Relaxed crystal structures

Mg6Pb2Si (Immm), relaxed in r2SCAN:
{"group": "Immm", "cell": {"a": 4.714, "b": 6.677, "c": 14.114}, "sites": [["Mg", "4g", 0, 0.2645, 0], ["Mg", "8l", 0, 0.242, 0.3411], ["Pb", "4i", 0, 0, 0.1663], ["Si", "2c", 0.5, 0.5, 0]]}

Mg4Cd2Pb3 (Immm), relaxed in r2SCAN:
{"group": "Immm", "cell": {"a": 4.832, "b": 6.963, "c": 14.595}, "sites": [["Cd", "4g", 0, 0.2404, 0], ["Mg", "8l", 0, 0.2529, 0.3373], ["Pb", "4i", 0, 0, 0.1731], ["Pb", "2c", 0.5, 0.5, 0]]}

Na4Mg4Pb3 (Pmmm), relaxed in r2SCAN:
{"group": "Pmmm", "cell": {"a": 4.954, "b": 4.772, "c": 12.899}, "sites": [["Pb", "1a", 0, 0, 0], ["Pb", "2t", 0.5, 0.5, 0.2961], ["Mg", "2s", 0.5, 0, 0.16], ["Mg", "2r", 0, 0.5, 0.1577], ["Na", "1f", 0.5, 0.5, 0], ["Na", "2q", 0, 0, 0.3263], ["Na", "1d", 0.5, 0, 0.5]]}

Na4Mg4Pb3 (I-4m2), relaxed in r2SCAN:
{"group": "I-4m2", "cell": {"a": 4.969, "c": 23.114}, "sites": [["Pb", "2a", 0, 0, 0], ["Pb", "4e", 0, 0, 0.3422], ["Mg", "4f", 0, 0.5, 0.0853], ["Mg", "4f", 0, 0.5, 0.9141], ["Na", "2b", 0, 0, 0.5], ["Na", "4e", 0, 0, 0.1805], ["Na", "2c", 0, 0.5, 0.25]]}

Na4Mg4Pb3 (I4/mmm), relaxed in r2SCAN:
{"group": "I4/mmm", "cell": {"a": 4.984, "c": 22.812}, "sites": [["Na", "4d", 0, 0.5, 0.25], ["Na", "4e", 0, 0, 0.1603], ["Mg", "8g", 0, 0.5, 0.0743], ["Pb", "2a", 0, 0, 0], ["Pb", "4e", 0, 0, 0.3468]]}

Na4Mg4Pb3 (C2/m), relaxed in r2SCAN:
{"group": "I2/m", "cell": {"a": 7.412, "b": 5.058, "c": 15.175, "beta": 90.73}, "sites": [["Pb", "2a", 0, 0, 0], ["Pb", "4i", 0.0213, 0, 0.3285], ["Mg", "4i", 0.2664, 0, 0.1498], ["Mg", "4i", 0.2212, 0, 0.5001], ["Na", "4i", 0.728, 0, 0.1537], ["Na", "4i", 0.4986, 0, 0.3331]]}

Na4Mg4Pb3 (C2/m), relaxed in r2SCAN:
{"group": "I2/m", "cell": {"a": 7.315, "b": 5.025, "c": 16.212, "beta": 93.5}, "sites": [["Pb", "2a", 0, 0, 0], ["Pb", "4i", 0.9969, 0, 0.343], ["Mg", "4i", 0.3292, 0, 0.1073], ["Mg", "4i", 0.2395, 0, 0.5106], ["Na", "4i", 0.7736, 0, 0.1635], ["Na", "4i", 0.4296, 0, 0.3126]]}

Na2Mg3Pb2 (Ibam), relaxed in r2SCAN:
{"group": "Ibam", "cell": {"a": 7.58, "b": 15.915, "c": 6.077}, "sites": [["Mg", "8j", 0.646, 0.0701, 0], ["Mg", "4a", 0, 0, 0.25], ["Na", "8g", 0, 0.2371, 0.25], ["Pb", "8j", 0.2621, 0.1134, 0]]}

Na2Mg3Pb2 (P21/m), relaxed in r2SCAN:
{"group": "P2_1/m", "cell": {"a": 7.3, "b": 5.008, "c": 9.933, "beta": 89.16}, "sites": [["Pb", "2e", 0.2816, 0.25, 0.1402], ["Pb", "2e", 0.2426, 0.25, 0.6183], ["Mg", "2e", 0.4666, 0.25, 0.8773], ["Mg", "2e", -0.0097, 0.25, 0.3733], ["Mg", "2e", 0.5188, 0.25, 0.3753], ["Na", "2e", 0.8514, 0.25, 0.0545], ["Na", "2e", 0.7739, 0.25, 0.6627]]}

K2Mg3Pb2 (Ibam), relaxed in r2SCANh:
{"group": "Ibam", "cell": {"a": 7.861, "b": 15.111, "c": 7.105}, "sites": [["K", "8j", 0.6687, 0.0945, 0], ["Mg", "4a", 0, 0, 0.25], ["Mg", "8g", 0, 0.2285, 0.25], ["Pb", "8j", 0.2259, 0.133, 0]]}

Na2Mg3Pb2 (Pmma), relaxed in r2SCAN:
{"group": "Pmma", "cell": {"a": 10.586, "b": 4.789, "c": 7.88}, "sites": [["Pb", "2a", 0, 0, 0], ["Pb", "2f", 0.25, 0.5, 0.5439], ["Na", "2c", 0, 0, 0.5], ["Na", "2f", 0.25, 0.5, 0.1466], ["Mg", "2e", 0.25, 0, 0.7816], ["Mg", "4j", 0.9437, 0.5, 0.1989]]}
